Relaxed structures: In0.5Ga0.5As/Al0.5Ga0.5As0.9375Sb0.0625 on AlAs(001)

Each layer is strained to the substrate's lattice, and an alloy is one quasirandom cell.

Bulk Al0.5Ga0.5As0.9375Sb0.0625, strained in its (001) plane (8 Al, 15 As, 8 Ga and 1 Sb atoms), relaxed in r2SCAN+rVV10:
32
Lattice="8.0115 0 0 0 8.0115 0 0 0 11.4231" pbc="T T T"
Al 4.003 0.003 0.714
Ga 4.003 4.006 0.705
Al 0.002 0.098 0.799
Al 0.001 3.907 0.795
As 2.023 0.016 2.172
As 5.988 0.015 2.17
As 2.023 3.989 2.17
As 5.988 3.991 2.168
Al 2.02 2.004 3.601
Al 5.993 2.005 3.596
Ga 2.005 6.006 3.578
Al 6.008 6.007 3.571
As 0 2.003 4.999
As 4.007 2.002 4.999
As 4.008 6.009 4.997
As 8.01 6.01 4.998
Al 0 -0.001 6.423
Ga 4.004 0.012 6.406
Ga 0.001 4.008 6.424
Ga 4.005 3.994 6.402
As 2.017 0.015 7.827
As 5.993 0.017 7.827
As 2.019 3.99 7.826
As 5.991 3.988 7.826
Ga 2.09 6.007 9.201
Ga 5.924 6.006 9.199
Ga 2.01 2.004 9.279
Al 6.001 2.003 9.278
As 4.006 2.001 10.709
As 8.009 2.002 10.702
Sb 0.002 6.008 10.706
As 4.007 6.013 10.703

A superlattice of the two layers (14 Al, 47 As, 22 Ga, 12 In and 1 Sb atoms), relaxed in r2SCAN:
96
Lattice="8.0115 0 0 0 8.0115 0 0 0 35.3315" pbc="T T T"
Ga 4.016 4.031 0.687
Ga 7.989 4.029 0.664
Ga 4.022 7.978 0.702
In 7.988 8.003 0.726
As 1.993 4.017 2.044
As 6.006 4.085 2.125
As 2.113 0.003 2.177
As 5.891 7.92 2.259
In 5.97 2.038 3.744
In 2.051 2.054 3.741
In 2.031 5.971 3.746
Ga 5.964 5.96 3.702
As 7.888 6.002 5.179
As 0.006 1.993 5.31
As 4.116 5.904 5.3
As 4.011 2.114 5.438
In 7.975 4.04 6.875
Ga 4.052 4.052 6.884
In 4.041 7.975 6.882
In 7.961 7.961 6.883
As 2.11 4.11 8.341
As 5.909 4.011 8.462
As 1.998 7.9 8.464
As 6 0.008 8.584
In 2.039 2.037 9.916
Ga 5.964 2.046 9.935
Ga 2.047 5.964 9.911
Ga 5.977 5.977 9.92
As 0.005 5.901 11.265
As 7.906 2.118 11.379
As 4.014 6 11.39
As 4.106 2.001 11.507
Ga 7.97 4.05 12.844
In 7.977 7.978 12.822
Ga 4.039 4.039 12.867
Ga 4.052 7.968 12.867
As 1.992 4.013 14.2
As 2.094 0.001 14.283
As 6.01 4.116 14.332
As 5.93 7.898 14.416
In 2.024 2.032 15.874
In 5.996 2.024 15.883
In 2.012 5.988 15.879
Ga 5.99 5.984 15.915
As 4.085 5.994 17.448
As 7.923 6.005 17.415
As 0.007 2.004 17.504
As 4.006 2.015 17.539
Ga 4.023 4.029 18.906
Al 7.997 4.027 18.86
Al 4.022 7.99 18.879
Al 7.996 7.989 18.858
As 1.989 4.027 20.284
As 6.026 4.012 20.318
As 1.996 7.986 20.27
As 6.017 8.003 20.305
Al 1.992 1.999 21.676
Al 6.023 2 21.709
Ga 2.002 6.008 21.728
Al 6.015 6.009 21.73
As 0.01 1.999 23.129
As 3.999 2.001 23.078
As 4.008 6.009 23.139
As 0.002 6.013 23.151
Ga 4.002 0.026 24.526
Ga 4.003 3.979 24.521
Al 0.003 0.005 24.56
Ga 0.004 4.004 24.559
As 2.02 0.019 25.957
As 5.993 0.023 25.954
As 2.023 3.986 25.959
As 5.989 3.982 25.957
Ga 2.091 6.009 27.332
Ga 5.928 6.009 27.33
Ga 2.009 2.002 27.41
Al 6.003 2.001 27.412
As 4.005 1.994 28.834
As 8.01 2 28.84
As 4.007 6.02 28.832
Sb 0.006 6.009 28.851
Ga 4.001 4.003 30.237
Al 4 0.008 30.275
Al 0.004 0.104 30.37
Al 0.005 3.9 30.362
As 5.982 0.024 31.734
As 2.045 3.974 31.723
As 5.968 3.984 31.705
As 2.028 0.031 31.751
Ga 2.02 5.995 33.12
Al 5.99 5.996 33.104
Al 2.049 2.016 33.199
Al 5.965 2.017 33.158
As 7.993 2.089 34.517
As 8.003 5.936 34.483
As 4.028 1.995 34.647
As 4.013 6.009 34.562
